Relaxed structures: P42/mnm SnO2(100) on Pnma SrZrO3(001)

3 cells of SnO2(100) on 1 of SrZrO3(001), with [01-1] along [100]; the film is strained by +4.7% and −0.1% in the plane and −2.6% along its normal. The learned potential PET-MAD placed the film on the substrate, for up to three pairs of terminations. DFT then relaxed up to 6 Å on each side of the interface, with the rest of the substrate held and the rest of the film rigid, and the same atoms of each slab alone.

The interface (90 O, 24 Sn, 14 Sr and 14 Zr atoms), relaxed in r2SCAN+rVV10:
142
Lattice="5.8258 0 0 0 8.203 0 0 0 51.84" pbc="T T F"
O 3.854 0.058 6.723
O 1.856 3.995 6.846
O 0.119 6.17 7.399
Sr 2.794 6.202 7.68
Zr 5.497 8.143 7.748
Sr 2.951 2.092 7.772
Zr 0.204 4.144 7.837
O 5.69 2.047 7.961
O 4.084 4.371 8.922
O 1.447 8.005 9.187
O 4.395 7.757 9.312
O 1.12 4.295 9.582
O 2.854 2.05 10.277
Sr 0.147 2.05 10.671
Zr 2.958 4.105 10.663
Sr 5.743 6.191 10.677
Zr 2.89 8.201 10.677
O 2.907 6.142 11.098
O 4.588 0.313 11.908
O 4.588 3.789 11.908
O 1.675 0.313 12.344
O 1.675 3.789 12.344
O 0.107 6.152 13.151
Sr 3.091 2.051 13.536
Zr 0 0 13.571
Zr 0 4.102 13.571
Sr 2.735 6.152 13.607
O 5.718 2.051 13.992
O 4.151 4.414 14.799
O 4.151 7.89 14.799
O 1.238 4.414 15.235
O 1.238 7.89 15.235
O 2.806 2.051 16.042
Sr 5.648 6.152 16.427
Zr 2.913 0 16.462
Sr 0.178 2.051 16.498
Zr 2.913 4.102 16.462
O 3.02 6.152 16.883
O 4.588 0.313 17.69
O 4.588 3.789 17.69
O 1.675 0.313 18.126
O 1.675 3.789 18.126
O 0.107 6.152 18.933
Sr 3.091 2.051 19.318
Zr 0 0 19.353
Zr 0 4.102 19.353
Sr 2.735 6.152 19.389
O 5.718 2.051 19.774
O 4.151 4.414 20.581
O 4.151 7.89 20.581
O 1.234 4.388 21.019
O 1.249 7.855 20.98
O 2.866 2.06 21.806
Zr 2.893 0.005 22.204
Sr 5.658 6.106 22.19
Sr 0.115 2.105 22.275
Zr 2.902 4.104 22.27
O 2.994 6.159 22.625
O 4.537 3.768 23.544
O 4.429 0.299 23.646
O 1.514 0.473 23.711
O 1.565 3.766 23.9
O 5.734 6.148 24.64
Sr 3.06 2.066 24.928
Sr 3.097 6.222 25.127
Zr 0.122 8.177 25.103
Zr 5.812 4.158 25.294
O 5.609 1.994 25.884
O 4.066 4.422 26.281
O 1.732 7.707 26.306
O 1.266 4.866 26.805
O 4.916 7.686 26.889
O 2.964 2.069 27.236
Sn 4.752 1.326 27.867
Sn 2.909 3.998 27.902
Sn 0.918 6.802 27.887
O 2.68 5.952 28.688
O 0.648 0.504 28.763
O 4.685 3.215 28.764
O 5.551 5.929 29.241
O 3.616 0.454 29.328
O 1.695 3.26 29.35
Sn 1.898 1.324 30.157
Sn 5.796 4.046 30.212
Sn 3.831 6.784 30.176
O 2.09 7.606 31.047
O 0.198 2.157 31.103
O 4.059 4.892 31.059
O 3.104 2.161 31.578
O 1.16 4.906 31.592
O 5.036 7.616 31.586
Sn 4.806 1.313 32.487
Sn 2.864 4.047 32.487
Sn 0.922 6.782 32.487
O 0.674 0.451 33.412
O 4.558 3.186 33.412
O 2.616 5.92 33.412
O 3.587 0.451 33.876
O 1.645 3.185 33.876
O 5.529 5.919 33.876
Sn 1.893 1.314 34.8
Sn 5.777 4.048 34.8
Sn 3.835 6.782 34.8
O 0.198 2.173 35.724
O 4.081 4.907 35.724
O 2.139 7.642 35.724
O 3.11 2.174 36.192
O 1.168 4.908 36.192
O 5.052 7.642 36.192
Sn 4.806 1.313 37.115
Sn 2.864 4.047 37.115
Sn 0.922 6.782 37.115
O 0.674 0.451 38.04
O 4.558 3.186 38.04
O 2.616 5.92 38.04
O 3.587 0.451 38.505
O 1.645 3.185 38.505
O 5.529 5.919 38.505
Sn 1.893 1.314 39.429
Sn 5.777 4.048 39.429
Sn 3.835 6.782 39.429
O 0.189 2.161 40.334
O 4.073 4.896 40.334
O 2.131 7.63 40.334
O 3.097 2.157 40.837
O 1.155 4.891 40.837
O 5.039 7.625 40.837
Sn 4.81 1.314 41.738
Sn 2.868 4.048 41.738
Sn 0.926 6.783 41.738
O 0.71 0.479 42.627
O 4.594 3.213 42.627
O 2.652 5.948 42.627
O 3.694 0.525 43.224
O 1.752 3.26 43.224
O 5.636 5.994 43.224
Sn 1.837 1.272 44.097
Sn 5.721 4.006 44.097
Sn 3.779 6.741 44.097
O 0.397 2.307 45.1
O 4.281 5.042 45.1
O 2.339 7.776 45.1

The strained slab of P42/mnm SnO2(100) alone (48 O and 24 Sn atoms), relaxed in r2SCAN+rVV10:
72
Lattice="5.8258 0 0 0 8.203 0 0 0 32" pbc="T T F"
O 3.285 2.302 6.869
O 1.343 5.037 6.869
O 5.227 7.771 6.869
Sn 4.735 1.273 7.867
Sn 2.793 4.007 7.867
Sn 0.852 6.742 7.867
O 0.774 0.53 8.736
O 4.658 3.264 8.736
O 2.716 5.998 8.736
O 3.618 0.482 9.335
O 1.676 3.216 9.335
O 5.559 5.951 9.335
Sn 1.888 1.312 10.224
Sn 5.772 4.047 10.224
Sn 3.829 6.782 10.224
O 0.176 2.157 11.123
O 4.06 4.891 11.124
O 2.118 7.625 11.124
O 3.095 2.162 11.621
O 1.152 4.896 11.622
O 5.036 7.631 11.621
Sn 4.798 1.312 12.528
Sn 2.856 4.047 12.528
Sn 0.914 6.781 12.528
O 0.666 0.451 13.453
O 4.55 3.185 13.453
O 2.608 5.919 13.453
O 3.579 0.45 13.918
O 1.637 3.184 13.918
O 5.521 5.919 13.918
Sn 1.885 1.313 14.842
Sn 5.769 4.047 14.842
Sn 3.827 6.782 14.842
O 0.19 2.172 15.765
O 4.073 4.907 15.765
O 2.131 7.641 15.765
O 3.102 2.173 16.233
O 1.16 4.907 16.233
O 5.044 7.642 16.233
Sn 4.798 1.312 17.156
Sn 2.856 4.047 17.156
Sn 0.914 6.781 17.156
O 0.666 0.451 18.081
O 4.55 3.185 18.081
O 2.608 5.919 18.081
O 3.579 0.45 18.546
O 1.637 3.184 18.546
O 5.521 5.919 18.546
Sn 1.885 1.313 19.47
Sn 5.769 4.047 19.47
Sn 3.827 6.782 19.47
O 0.181 2.161 20.375
O 4.065 4.895 20.375
O 2.123 7.63 20.375
O 3.089 2.156 20.879
O 1.147 4.89 20.879
O 5.031 7.625 20.879
Sn 4.802 1.314 21.779
Sn 2.86 4.048 21.779
Sn 0.918 6.782 21.779
O 0.702 0.479 22.669
O 4.586 3.213 22.669
O 2.644 5.947 22.669
O 3.686 0.525 23.265
O 1.744 3.259 23.265
O 5.628 5.994 23.265
Sn 1.829 1.271 24.139
Sn 5.713 4.006 24.139
Sn 3.771 6.74 24.139
O 0.389 2.307 25.141
O 4.273 5.041 25.141
O 2.331 7.775 25.141

The interface (90 O, 24 Sn, 14 Sr and 14 Zr atoms), relaxed in r2SCAN+rVV10:
142
Lattice="5.8258 0 0 0 8.203 0 0 0 51.84" pbc="T T F"
O 1.919 0.054 6.731
O 1.92 4.051 6.73
O 5.608 6.154 7.234
Sr 3.055 6.155 7.442
Sr 3.083 2.054 7.605
O 5.647 2.052 7.679
Zr 0.242 4.15 7.673
Zr 0.242 8.158 7.673
O 4.127 4.293 8.826
O 4.128 8.012 8.827
O 1.122 4.355 9.427
O 1.123 7.947 9.424
O 2.739 2.052 10.098
Zr 2.95 0.008 10.498
Zr 2.95 4.094 10.498
Sr 5.63 6.154 10.531
Sr 0.183 2.052 10.559
O 3.033 6.153 10.907
O 4.588 0.313 11.75
O 4.588 3.789 11.75
O 1.675 0.313 12.186
O 1.675 3.789 12.186
O 0.107 6.152 12.993
Zr 0 0 13.414
Sr 3.091 2.051 13.378
Zr 0 4.102 13.414
Sr 2.735 6.152 13.449
O 5.718 2.051 13.834
O 4.151 4.414 14.641
O 4.151 7.89 14.641
O 1.238 4.414 15.077
O 1.238 7.89 15.077
O 2.806 2.051 15.884
Zr 2.913 0 16.305
Sr 0.178 2.051 16.34
Zr 2.913 4.102 16.305
Sr 5.648 6.152 16.269
O 3.02 6.152 16.725
O 4.588 0.313 17.532
O 4.588 3.789 17.532
O 1.675 0.313 17.968
O 1.675 3.789 17.968
O 0.107 6.152 18.775
Zr 0 0 19.196
Sr 3.091 2.051 19.16
Zr 0 4.102 19.196
Sr 2.735 6.152 19.231
O 5.718 2.051 19.616
O 4.151 4.414 20.423
O 4.151 7.89 20.423
O 1.244 4.422 20.85
O 1.25 7.893 20.841
O 2.795 2.055 21.71
Sr 5.653 6.182 22.026
Sr 0.171 2.034 22.135
Zr 2.893 4.131 22.078
Zr 2.913 8.175 22.089
O 3.067 6.15 22.497
O 4.569 0.334 23.322
O 4.533 3.745 23.402
O 1.645 0.248 23.734
O 1.677 3.876 23.739
O 0.153 6.161 24.386
Sr 3.054 2.005 24.697
Zr 5.812 4.121 24.951
Zr 5.821 8.19 25.008
Sr 2.726 6.133 25.093
O 0.17 2.072 25.378
O 3.905 8.086 26.022
O 4.531 4.94 26.359
O 1.387 4.634 26.652
O 0.723 7.417 26.744
O 3.27 2.31 27.02
Sn 5.706 5.846 27.701
Sn 3.572 0.481 27.871
Sn 1.769 3.159 27.96
O 3.948 6.777 28.63
O 1.855 1.206 28.758
O 0.076 3.956 28.775
O 4.88 1.238 29.22
O 2.989 4.021 29.294
O 0.989 6.608 29.305
Sn 0.726 0.327 30.15
Sn 2.762 5.896 30.148
Sn 4.694 3.138 30.172
O 2.504 7.763 31.039
O 0.543 2.245 31.07
O 4.456 5.039 31.053
O 3.469 2.278 31.549
O 1.552 5.021 31.578
O 5.385 7.738 31.567
Sn 3.702 0.39 32.463
Sn 1.76 3.124 32.463
Sn 5.644 5.859 32.463
O 2.008 1.252 33.388
O 0.066 3.986 33.388
O 3.95 6.72 33.388
O 4.921 1.252 33.853
O 2.979 3.987 33.853
O 1.037 6.721 33.853
Sn 0.789 0.389 34.777
Sn 4.673 3.123 34.777
Sn 2.731 5.858 34.777
O 0.543 2.264 35.7
O 4.426 4.998 35.7
O 2.485 7.733 35.7
O 3.456 2.264 36.169
O 1.514 4.998 36.169
O 5.398 7.732 36.169
Sn 3.702 0.39 37.092
Sn 1.76 3.124 37.092
Sn 5.644 5.859 37.092
O 2.008 1.252 38.017
O 0.066 3.986 38.017
O 3.95 6.72 38.017
O 4.921 1.252 38.481
O 2.979 3.987 38.481
O 1.037 6.721 38.481
Sn 0.789 0.389 39.406
Sn 4.673 3.123 39.406
Sn 2.731 5.858 39.406
O 0.551 2.276 40.311
O 4.435 5.01 40.311
O 2.493 7.745 40.311
O 3.469 2.281 40.814
O 1.527 5.015 40.814
O 5.411 7.749 40.814
Sn 3.698 0.389 41.715
Sn 1.756 3.123 41.715
Sn 5.64 5.857 41.715
O 1.972 1.224 42.604
O 0.03 3.958 42.604
O 3.914 6.692 42.604
O 4.814 1.177 43.2
O 2.872 3.912 43.2
O 0.93 6.646 43.2
Sn 0.845 0.431 44.074
Sn 4.729 3.165 44.074
Sn 2.787 5.9 44.074
O 0.343 2.13 45.076
O 4.227 4.864 45.076
O 2.285 7.599 45.076
